Relaxed crystal structures

TiNb3Al2C2 (P3m1), relaxed in r2SCAN:
{"group": "P3m1", "cell": {"a": 3.084, "c": 13.939}, "sites": [["Ti", "1a", 0, 0, 0], ["Nb", "1a", 0, 0, 0.3233], ["Nb", "1b", "1/3", "2/3", 0.5035], ["Nb", "1b", "1/3", "2/3", 0.8266], ["Al", "1a", 0, 0, 0.6648], ["Al", "1b", "1/3", "2/3", 0.1615], ["C", "1c", "2/3", "1/3", 0.4132], ["C", "1c", "2/3", "1/3", 0.9188]]}

Hf3B3C (Cmcm), relaxed in r2SCAN:
{"group": "Cmcm", "cell": {"a": 3.414, "b": 29.718, "c": 3.191}, "sites": [["Hf", "4c", 0, 0.046, 0.25], ["Hf", "4c", 0, 0.7131, 0.25], ["Hf", "4c", 0, 0.8632, 0.25], ["B", "4c", 0, 0.4233, 0.25], ["B", "4c", 0, 0.4846, 0.25], ["B", "4c", 0, 0.6082, 0.25], ["C", "4c", 0, 0.7887, 0.25]]}

Zr2V2C3 (C2/m), relaxed in r2SCAN:
{"group": "C2/m", "cell": {"a": 10.905, "b": 3.175, "c": 5.309, "beta": 108.89}, "sites": [["Zr", "4i", 0.3882, 0, 0.162], ["V", "4i", 0.1519, 0, 0.3388], ["C", "2a", 0, 0, 0], ["C", "4i", 0.2476, 0, 0.7356]]}

YTa3C4 (Cmmm), relaxed in r2SCAN:
{"group": "Cmmm", "cell": {"a": 6.523, "b": 9.151, "c": 3.222}, "sites": [["Y", "2a", 0, 0, 0], ["Ta", "2b", 0.5, 0, 0], ["Ta", "4f", 0.25, 0.25, 0.5], ["C", "4h", 0.27, 0, 0.5], ["C", "4i", 0, 0.2585, 0]]}

YTa3C4 (R-3m), relaxed in r2SCAN:
{"group": "R-3m", "cell": {"a": 3.22, "c": 32.248}, "sites": [["Y", "3a", 0, 0, 0], ["Ta", "3b", 0, 0, 0.5], ["Ta", "6c", 0, 0, 0.2464], ["C", "6c", 0, 0, 0.1274], ["C", "6c", 0, 0, 0.3834]]}
